Relaxed surfaces of TaRu2O6 (P42/mnm)

Miller indices refer to the conventional cell with roughly a = 4.7 Å, c = 9.0 Å. A slab's termination, or an adsorbate's site, needn't be the most stable one. Unless it was free, the lattice is the bulk crystal's, which may come from another functional.

A (110) slab (96 O, 32 Ru and 16 Ta atoms), relaxed in r2SCAN:
144
Lattice="6.6106 0 0 0 18.13 0 0 0 27.5289" pbc="T T F"
O 3.305 1.482 7.438
O 3.305 10.547 7.438
O 3.305 7.548 7.456
O 3.305 16.613 7.456
O 3.305 4.552 7.608
O 3.305 13.617 7.608
Ta 3.305 9.051 8.539
Ta 3.305 18.116 8.539
O 1.294 3.106 8.623
O 5.316 3.106 8.623
O 1.294 12.171 8.623
O 5.316 12.171 8.623
Ru 3.305 3.02 8.669
O 1.285 5.973 8.698
Ru 3.305 6.045 8.722
O 5.326 5.973 8.698
Ru 3.305 12.085 8.669
O 1.285 15.038 8.698
O 5.326 15.038 8.698
Ru 3.305 15.11 8.722
O 1.269 9.047 8.781
O 5.342 9.047 8.781
O 1.269 18.112 8.781
O 5.342 18.112 8.781
Ru 0 1.555 8.87
Ru 0 10.62 8.87
Ru 0 7.514 9.007
Ru 0 16.579 9.007
Ta 0 4.512 9.054
Ta 0 13.577 9.054
O 3.305 1.55 10.007
O 3.305 10.615 10.007
O 3.305 4.506 10.093
O 3.305 7.525 10.059
O 3.305 13.571 10.093
O 3.305 16.59 10.059
O 0 1.451 10.751
O 0 10.516 10.751
O 0 4.487 10.884
O 0 7.559 10.89
O 0 13.552 10.884
O 0 16.624 10.89
O 1.984 0.008 12.028
O 4.627 0.008 12.028
Ru 3.305 1.562 11.953
Ru 3.305 7.533 12.032
O 1.984 9.073 12.028
O 4.627 9.073 12.028
Ru 3.305 10.627 11.953
Ru 3.305 16.598 12.032
O 1.953 3.045 12.082
O 4.658 3.045 12.082
Ta 3.305 4.516 12.067
O 1.976 5.994 12.122
O 4.634 5.994 12.122
O 1.953 12.11 12.082
O 4.658 12.11 12.082
Ta 3.305 13.581 12.067
O 1.976 15.059 12.122
O 4.634 15.059 12.122
Ta 0 0.116 12.231
Ru 0 2.918 12.177
Ru 0 6.075 12.194
Ta 0 9.181 12.231
Ru 0 11.983 12.177
Ru 0 15.14 12.194
O 0 4.494 13.463
O 0 7.633 13.491
O 0 13.559 13.463
O 0 16.698 13.491
O 0 1.462 13.6
O 0 10.527 13.6
O 3.305 1.462 13.929
O 3.305 10.527 13.929
O 3.305 7.633 14.038
O 3.305 16.698 14.038
O 3.305 4.494 14.066
O 3.305 13.559 14.066
Ta 3.305 0.116 15.298
Ru 3.305 6.075 15.335
Ta 3.305 9.181 15.298
Ru 3.305 15.14 15.335
Ru 3.305 2.918 15.351
O 1.353 3.045 15.447
O 5.258 3.045 15.447
O 1.329 5.994 15.407
O 5.282 5.994 15.407
Ru 3.305 11.983 15.351
O 1.353 12.11 15.447
O 5.258 12.11 15.447
O 1.329 15.059 15.407
O 5.282 15.059 15.407
O 1.321 0.008 15.501
O 5.289 0.008 15.501
Ta 0 4.516 15.462
Ru 0 7.533 15.497
O 1.321 9.073 15.501
O 5.289 9.073 15.501
Ta 0 13.581 15.462
Ru 0 16.598 15.497
Ru 0 1.562 15.576
Ru 0 10.627 15.576
O 3.305 4.487 16.645
O 3.305 7.559 16.638
O 3.305 13.552 16.645
O 3.305 16.624 16.638
O 3.305 1.451 16.778
O 3.305 10.516 16.778
O 0 4.506 17.436
O 0 13.571 17.436
O 0 1.55 17.522
O 0 7.525 17.47
O 0 10.615 17.522
O 0 16.59 17.47
Ta 3.305 4.512 18.475
Ru 3.305 7.514 18.522
Ta 3.305 13.577 18.474
Ru 3.305 16.579 18.522
Ru 3.305 1.555 18.659
O 2.036 9.047 18.748
O 4.574 9.047 18.748
Ru 3.305 10.62 18.659
O 2.036 18.112 18.748
O 4.574 18.112 18.748
Ru 0 6.045 18.807
O 2.021 5.973 18.831
O 4.59 5.973 18.831
O 2.021 15.038 18.831
O 4.59 15.038 18.831
Ru 0 15.11 18.807
Ru 0 3.02 18.86
O 2.011 3.106 18.906
O 4.6 3.106 18.906
Ru 0 12.085 18.86
O 2.011 12.171 18.906
O 4.6 12.171 18.906
Ta 0 9.051 18.99
Ta 0 18.116 18.99
O 0 4.552 19.921
O 0 13.617 19.921
O 0 1.482 20.091
O 0 7.548 20.073
O 0 10.547 20.091
O 0 16.613 20.073

A (100) slab (72 O, 24 Ru and 12 Ta atoms), relaxed in r2SCAN with the first 48 atoms held:
108
Lattice="9.3487 0 0 -4.6744 9.065 0 0 0 28.5044" pbc="T T F"
O 3.715 1.462 11.706
O 8.39 1.462 11.706
O -0.922 4.525 11.669
O 3.752 4.525 11.669
O -0.941 7.593 11.687
O 3.733 7.593 11.687
O 1.396 3.06 12.143
O 6.071 3.06 12.143
O 1.378 5.994 12.124
O 6.052 5.994 12.124
O -3.259 9.058 12.161
O 1.415 9.058 12.161
Ru 2.337 1.548 13.084
Ru 7.012 1.548 13.084
Ta -2.337 4.567 13.084
Ta 2.337 4.567 13.084
Ru -2.337 7.518 13.084
Ru 2.337 7.518 13.084
O -1.396 3.06 14.024
O 3.278 3.06 14.024
O -1.378 5.994 14.043
O 3.296 5.994 14.043
O -1.415 9.058 14.006
O 3.259 9.058 14.006
O 0.959 1.462 14.462
O 5.634 1.462 14.462
O 0.922 4.525 14.499
O 5.597 4.525 14.499
O -3.733 7.593 14.48
O 0.941 7.593 14.48
Ta 0 0.035 15.421
Ta 4.674 0.035 15.421
Ru 0 2.986 15.421
Ru 4.674 2.986 15.421
Ru 0 6.08 15.421
Ru 4.674 6.08 15.421
O -0.922 4.525 16.343
O 3.752 4.525 16.343
O 3.715 1.462 16.38
O 8.39 1.462 16.38
O -0.941 7.593 16.362
O 3.733 7.593 16.362
O 1.396 3.06 16.817
O 6.071 3.06 16.817
O 1.378 5.994 16.799
O 6.052 5.994 16.799
O -3.259 9.058 16.836
O 1.415 9.058 16.836
O 1.78 0.017 7.37
O 6.455 0.017 7.37
O 1.621 3.057 7.419
O 6.295 3.057 7.419
O -2.986 6.025 7.418
O 1.688 6.025 7.418
Ru 2.353 1.474 8.384
Ru 7.027 1.474 8.383
Ta 2.149 4.525 8.44
Ta 6.824 4.525 8.44
Ru -2.317 7.579 8.469
Ru 2.357 7.579 8.469
O -1.309 3.06 9.235
O 3.365 3.06 9.235
O -1.327 5.981 9.302
O 3.347 5.981 9.302
O -1.324 9.059 9.328
O 3.351 9.059 9.328
O 1.013 1.463 9.783
O 5.688 1.463 9.783
O 0.897 4.539 9.822
O 5.571 4.539 9.822
O -3.723 7.602 9.803
O 0.951 7.602 9.803
Ru 0 2.971 10.726
Ru 4.675 2.971 10.726
Ru -0.017 6.093 10.736
Ru 4.657 6.093 10.736
Ta 0.034 0.071 10.791
Ta 4.708 0.071 10.791
Ta -2.303 4.604 17.714
Ta 2.371 4.604 17.714
Ru 2.32 1.561 17.769
Ru 6.994 1.561 17.769
Ru -2.337 7.504 17.779
Ru 2.337 7.504 17.779
O 3.234 0.006 18.683
O 7.908 0.006 18.683
O -1.386 3.07 18.701
O 3.288 3.069 18.702
O -1.324 5.996 18.721
O 3.351 5.996 18.721
O 1.01 1.449 19.202
O 5.684 1.449 19.202
O 1.013 4.526 19.177
O 5.688 4.526 19.177
O -3.646 7.593 19.269
O 1.028 7.593 19.269
Ru 0.02 3.046 20.035
Ru 4.694 3.047 20.035
Ru 0.016 6.006 20.121
Ru 4.69 6.006 20.121
Ta -0.188 9.058 20.064
Ta 4.486 9.058 20.064
O -0.649 1.493 21.087
O 4.026 1.492 21.087
O -0.557 4.55 21.134
O 4.117 4.55 21.134
O -0.716 7.59 21.085
O 3.958 7.589 21.085
